Relaxed structures: I4/mcm Ta2Si(211) on Fm-3m TaN(100)

2 cells of Ta2Si(211) on 8 of TaN(100), with [11-3] along [010]; the film is strained by +0.6% and −3.1% in the plane and +1.0% along its normal. The learned potential PET-MAD placed the film on the substrate, for up to three pairs of terminations. DFT then relaxed up to 6 Å on each side of the interface, with the rest of the substrate held and the rest of the film rigid, and the same atoms of each slab alone.

The slab of Fm-3m TaN(100) alone (48 N and 48 Ta atoms), relaxed in r2SCAN+rVV10:
96
Lattice="-6.2063 6.2063 0 -3.1032 -9.3095 0 0 0 25.6" pbc="T T F"
N -3.381 -6.307 7.047
N -6.484 -3.204 7.047
N -3.381 -3.204 7.047
N -6.484 -0.101 7.047
N -3.381 -0.101 7.047
N -0.277 -0.101 7.047
N -6.484 3.003 7.047
N -3.381 3.003 7.047
Ta -4.934 -4.759 7.409
Ta -1.831 -4.759 7.409
Ta -8.037 -1.655 7.409
Ta -4.934 -1.655 7.409
Ta -1.831 -1.655 7.409
Ta -4.934 1.448 7.409
Ta -1.831 1.448 7.409
Ta -4.934 4.551 7.409
Ta -3.341 -6.285 9.334
Ta -6.444 -3.182 9.334
Ta -3.341 -3.182 9.334
Ta -6.444 -0.078 9.334
Ta -3.341 -0.078 9.334
Ta -0.238 -0.078 9.334
Ta -6.444 3.025 9.334
Ta -3.341 3.025 9.334
N -4.892 -4.73 9.585
N -1.789 -4.73 9.585
N -7.995 -1.627 9.585
N -4.892 -1.627 9.585
N -1.789 -1.627 9.585
N -4.892 1.476 9.585
N -1.789 1.476 9.585
N -4.892 4.58 9.585
N -3.404 -6.299 11.588
N -6.507 -3.196 11.588
N -3.404 -3.196 11.588
N -6.507 -0.093 11.588
N -3.404 -0.093 11.588
N -0.301 -0.093 11.588
N -6.507 3.011 11.588
N -3.404 3.011 11.588
Ta -4.947 -4.744 11.8
Ta -1.844 -4.744 11.8
Ta -8.05 -1.641 11.8
Ta -4.947 -1.641 11.8
Ta -1.844 -1.641 11.8
Ta -4.947 1.462 11.8
Ta -1.844 1.462 11.8
Ta -4.947 4.565 11.8
Ta -3.499 -6.35 13.796
Ta -6.602 -3.248 13.794
Ta -3.195 -3.202 13.785
Ta -6.298 -0.098 13.784
Ta -3.499 -0.144 13.795
Ta -0.092 -0.098 13.784
Ta -6.603 2.959 13.795
Ta -3.195 3.005 13.784
N -1.81 -4.92 14.007
N -4.881 -4.633 14.004
N -4.914 -1.817 14.006
N -7.984 -1.53 14.002
N -1.778 -1.53 14.003
N -1.811 1.287 14.007
N -4.881 1.573 14.003
N -4.914 4.389 14.006
N -3.473 -6.343 16.028
N -6.58 -3.242 16.026
N -3.241 -3.197 16.029
N -6.341 -0.093 16.027
N -3.476 -0.138 16.028
N -0.135 -0.093 16.029
N -6.578 2.966 16.026
N -3.24 3.009 16.028
Ta -1.83 -4.89 16.207
Ta -4.886 -4.649 16.212
Ta -4.938 -1.789 16.206
Ta -7.984 -1.545 16.21
Ta -1.78 -1.545 16.211
Ta -1.831 1.314 16.207
Ta -4.883 1.557 16.211
Ta -4.936 4.419 16.206
Ta -3.337 -6.327 18.138
Ta -6.435 -3.224 18.137
Ta -3.358 -3.229 18.142
Ta -6.466 -0.124 18.141
Ta -3.334 -0.118 18.138
Ta -0.259 -0.127 18.142
Ta -6.438 2.98 18.137
Ta -3.359 2.981 18.141
N -4.899 -4.789 18.54
N -1.798 -4.763 18.531
N -8.003 -1.688 18.534
N -4.9 -1.657 18.525
N -1.796 -1.687 18.537
N -4.899 1.416 18.536
N -1.797 1.444 18.53
N -4.901 4.548 18.526

The strained slab of I4/mcm Ta2Si(211) alone (20 Si and 40 Ta atoms), relaxed in r2SCAN+rVV10:
60
Lattice="-6.2063 6.2063 0 -3.1032 -9.3095 0 0 0 25.6" pbc="T T F"
Si -7.023 -3.559 7.192
Si -5.471 1.096 7.192
Ta -4.486 -7.155 7.707
Ta -2.933 -2.501 7.707
Ta -1.843 -5.461 7.969
Ta -5.8 -1.329 8.035
Ta -0.291 -0.807 7.969
Ta -4.248 3.326 8.034
Si -8.323 -1.761 8.255
Si -6.771 2.894 8.256
Ta -4.826 -4.377 8.353
Ta -3.274 0.278 8.353
Si -3.473 -6.143 9.782
Si -1.921 -1.489 9.782
Ta -7.132 -3.524 9.912
Ta -5.58 1.13 9.912
Ta -4.433 -1.892 10.325
Ta -2.881 2.762 10.325
Ta -3.779 -8.614 10.35
Ta -2.227 -3.96 10.35
Ta -7.401 -0.803 10.732
Ta -5.849 3.852 10.733
Si -4.777 -4.371 10.975
Si -3.225 0.283 10.975
Si -6.144 -2.59 12.187
Si -4.592 2.065 12.188
Ta -3.499 -6.211 12.391
Ta -1.947 -1.556 12.391
Ta -6.479 -5.055 12.824
Ta -8.645 -3.007 12.758
Ta -4.927 -0.4 12.824
Ta -7.093 1.648 12.758
Ta -3.867 -3.38 13.202
Ta -2.315 1.275 13.202
Si -7.421 -0.83 13.413
Si -5.869 3.824 13.413
Si -2.573 -5.249 14.607
Si -1.021 -0.595 14.607
Ta -6.167 -2.649 14.875
Ta -4.615 2.006 14.875
Ta -5.123 -5.653 15.191
Ta -3.572 -0.998 15.191
Ta -2.911 -7.731 15.268
Ta -1.36 -3.076 15.268
Ta -6.441 0.114 15.664
Ta -4.889 4.769 15.664
Si -3.858 -3.475 15.776
Si -2.306 1.18 15.776
Ta -2.539 -5.285 17.214
Ta -0.988 -0.631 17.214
Si -5.23 -1.674 17.252
Si -3.679 2.981 17.252
Ta -7.747 -2.117 17.541
Ta -6.195 2.538 17.541
Ta -5.443 -4.199 17.6
Ta -3.891 0.456 17.6
Ta -4.396 -7.171 17.871
Ta -2.845 -2.516 17.871
Si -6.494 0.104 18.4
Si -4.943 4.758 18.4
